Relaxed structures: Fm-3m Au(111) on R-3m KTbS2(0001)

7 cells of Au(111) on 4 of KTbS2(0001), with [12-3] along [1-210]; the film is strained by +5.0% and +5.0% in the plane and −6.4% along its normal. The learned potential PET-MAD placed the film on the substrate, for up to three pairs of terminations. DFT then relaxed up to 6 Å on each side of the interface, with the rest of the substrate held and the rest of the film rigid, and the same atoms of each slab alone.

The interface (Au35K12S24Tb12), relaxed in r2SCAN+rVV10:
83
Lattice="-8.0765 0 0 4.0382 -6.9944 0 0 0 48" pbc="T T F"
K -2.047 -3.514 7.409
K -4.066 -0.017 7.409
S -0.011 -4.668 9.244
S -2.03 -1.171 9.244
S -4.032 -4.658 9.282
S -6.051 -1.161 9.282
Tb 2.035 -5.822 10.715
Tb 0.016 -2.325 10.715
Tb -2.041 -5.841 10.765
Tb -4.061 -2.344 10.765
S 0.015 -6.984 12.224
S -2.004 -3.486 12.224
S 2.002 -3.506 12.226
S -0.017 -0.008 12.226
K -4.038 -4.663 14.354
K 0 -4.663 14.354
K -6.057 -1.166 14.354
K -2.019 -1.166 14.354
S -2.019 -5.829 16.503
S 2.019 -5.829 16.503
S -4.038 -2.332 16.503
S 0 -2.332 16.503
Tb -2.019 -3.497 17.993
Tb 2.019 -3.497 17.993
Tb -4.038 0 17.993
Tb 0 0 17.993
S -4.038 -4.663 19.482
S 0 -4.663 19.482
S -6.057 -1.166 19.482
S -2.019 -1.166 19.482
K -2.019 -5.829 21.631
K 2.019 -5.829 21.631
K -4.038 -2.332 21.631
K 0 -2.332 21.631
S -4.026 -6.989 23.763
S -6.045 -3.491 23.764
S -2.032 -3.506 23.757
S -4.054 -0.009 23.759
Tb -4.055 -4.674 25.297
Tb 0.012 -4.657 25.254
Tb -6.078 -1.177 25.302
Tb -2.008 -1.16 25.251
S -2.009 -5.824 26.738
S 2.007 -5.837 26.711
S -4.033 -2.325 26.735
S -0.021 -2.342 26.718
K 0.03 -6.991 28.699
K -2.038 -3.497 28.703
Au 1.639 -5.586 31.645
Au -5.811 -2.501 31.628
Au -0.118 -0.565 31.619
Au -1.34 -6.461 31.677
Au -3.602 -4.528 31.665
Au -0.554 -3.577 31.683
Au -2.942 -1.581 31.661
Au -3.016 -6.207 33.884
Au -0.068 -5.233 33.89
Au -5.3 -4.188 33.873
Au -2.369 -3.233 33.874
Au 0.52 -2.188 33.871
Au -4.692 -1.196 33.862
Au -1.807 -0.228 33.875
Au 0.502 -6.875 36.075
Au 3.386 -5.876 36.075
Au -1.806 -4.877 36.075
Au 1.078 -3.878 36.075
Au -4.114 -2.878 36.075
Au -1.229 -1.879 36.075
Au -6.421 -0.88 36.075
Au -1.229 -6.542 38.296
Au 1.655 -5.543 38.296
Au -3.537 -4.543 38.296
Au -0.652 -3.544 38.296
Au -5.844 -2.545 38.296
Au -2.96 -1.546 38.296
Au -0.075 -0.547 38.296
Au -2.958 -6.206 40.545
Au -0.074 -5.207 40.545
Au -5.266 -4.208 40.545
Au -2.381 -3.208 40.545
Au 0.503 -2.209 40.545
Au -4.689 -1.21 40.545
Au -1.805 -0.211 40.545

The strained slab of Fm-3m Au(111) alone (Au35), relaxed in r2SCAN+rVV10:
35
Lattice="-8.0765 0 0 4.0382 -6.9944 0 0 0 22.4" pbc="T T F"
Au -1.263 -6.547 6.795
Au 1.621 -5.548 6.795
Au -3.571 -4.549 6.795
Au -0.686 -3.55 6.795
Au -5.878 -2.55 6.795
Au -2.994 -1.551 6.795
Au -0.109 -0.552 6.795
Au -2.983 -6.208 9.004
Au -0.099 -5.208 9.004
Au -5.291 -4.209 9.004
Au -2.406 -3.21 9.004
Au 0.478 -2.211 9.004
Au -4.714 -1.212 9.004
Au -1.829 -0.212 9.004
Au 0.492 -6.872 11.2
Au 3.376 -5.873 11.2
Au -1.816 -4.873 11.2
Au 1.069 -3.874 11.2
Au -4.124 -2.875 11.2
Au -1.239 -1.876 11.2
Au -6.431 -0.876 11.2
Au -1.239 -6.538 13.421
Au 1.646 -5.539 13.421
Au -3.547 -4.54 13.421
Au -0.662 -3.541 13.421
Au -5.854 -2.542 13.421
Au -2.97 -1.542 13.421
Au -0.085 -0.543 13.421
Au -2.968 -6.202 15.67
Au -0.084 -5.203 15.67
Au -5.276 -4.204 15.67
Au -2.391 -3.205 15.67
Au 0.493 -2.206 15.67
Au -4.699 -1.206 15.67
Au -1.815 -0.207 15.67
